Relaxed structures: Pnma Cr3C2(001) on Imma SiB3(100)

5 cells of Cr3C2(001) on 1 of SiB3(100), with [1-10] along [001]; the film is strained by +2.4% and +0.2% in the plane and −0.9% along its normal. The learned potential PET-MAD placed the film on the substrate, for up to three pairs of terminations. DFT then relaxed up to 6 Å on each side of the interface, with the rest of the substrate held and the rest of the film rigid, and the same atoms of each slab alone.

The strained slab of Pnma Cr3C2(001) alone (40 C and 60 Cr atoms), relaxed in r2SCAN+rVV10:
100
Lattice="6.1996 0 0 0 12.5422 0 0 0 23.04" pbc="T T F"
C 2.149 0.576 6.772
C 3.389 3.084 6.772
C 4.629 5.593 6.772
C 5.869 8.101 6.772
C 0.909 10.61 6.772
Cr 3.975 1.227 6.909
Cr 5.215 3.736 6.909
Cr 0.255 6.244 6.909
Cr 1.495 8.753 6.909
Cr 2.735 11.261 6.909
Cr 1.619 2.407 7.244
Cr 2.858 4.915 7.244
Cr 4.098 7.424 7.244
Cr 5.338 9.932 7.244
Cr 0.379 12.44 7.244
C 5.856 1.839 7.426
C 0.896 4.347 7.427
C 2.136 6.856 7.427
C 3.376 9.364 7.427
C 4.616 11.872 7.427
Cr 2.388 0.457 8.823
Cr 3.628 2.965 8.823
Cr 4.868 5.474 8.823
Cr 6.108 7.982 8.823
Cr 1.149 10.49 8.823
Cr 4.907 0.75 8.981
Cr 6.147 3.259 8.981
Cr 1.187 5.767 8.981
Cr 2.427 8.275 8.981
Cr 3.667 10.784 8.981
C 1.768 2.333 9.251
C 3.009 4.841 9.251
C 4.248 7.35 9.251
C 5.488 9.858 9.251
C 0.529 12.367 9.251
C 5.012 2.265 10.335
C 0.052 4.773 10.335
C 1.292 7.282 10.335
C 2.532 9.79 10.335
C 3.772 12.298 10.335
Cr 0.642 1.336 10.581
Cr 1.882 3.844 10.581
Cr 3.122 6.353 10.581
Cr 4.362 8.861 10.581
Cr 5.602 11.369 10.581
Cr 3.171 1.624 10.925
Cr 4.41 4.132 10.925
Cr 5.651 6.64 10.925
Cr 0.691 9.149 10.925
Cr 1.931 11.657 10.925
C 6.037 0.173 12.109
C 1.077 2.682 12.109
C 2.317 5.19 12.109
C 3.557 7.699 12.109
C 4.797 10.207 12.109
Cr 5.245 2.146 12.355
Cr 0.285 4.655 12.355
Cr 1.525 7.163 12.355
Cr 2.765 9.671 12.355
Cr 4.005 12.18 12.355
Cr 1.559 0.871 12.859
Cr 2.799 3.379 12.859
Cr 4.039 5.888 12.859
Cr 5.279 8.396 12.859
Cr 0.319 10.905 12.859
C 3.563 1.423 13.122
C 4.803 3.932 13.122
C 6.043 6.44 13.122
C 1.083 8.949 13.122
C 2.323 11.457 13.122
Cr 5.623 0.385 14.303
Cr 0.663 2.894 14.303
Cr 1.903 5.402 14.303
Cr 3.143 7.911 14.303
Cr 4.383 10.419 14.303
Cr 3.087 0.096 14.714
Cr 4.327 2.604 14.714
Cr 5.567 5.113 14.714
Cr 0.607 7.621 14.714
Cr 1.847 10.13 14.714
C 1.297 1.008 14.889
C 2.537 3.517 14.889
C 3.777 6.025 14.889
C 5.017 8.534 14.889
C 0.057 11.042 14.889
C 4.319 1.04 15.918
C 5.559 3.548 15.918
C 0.6 6.056 15.918
C 1.839 8.565 15.918
C 3.079 11.073 15.918
Cr 2.405 2.015 16.157
Cr 3.645 4.524 16.157
Cr 4.885 7.032 16.157
Cr 6.125 9.541 16.157
Cr 1.165 12.049 16.157
Cr 6.14 1.69 16.311
Cr 1.18 4.198 16.311
Cr 2.42 6.707 16.311
Cr 3.66 9.215 16.311
Cr 4.9 11.723 16.311
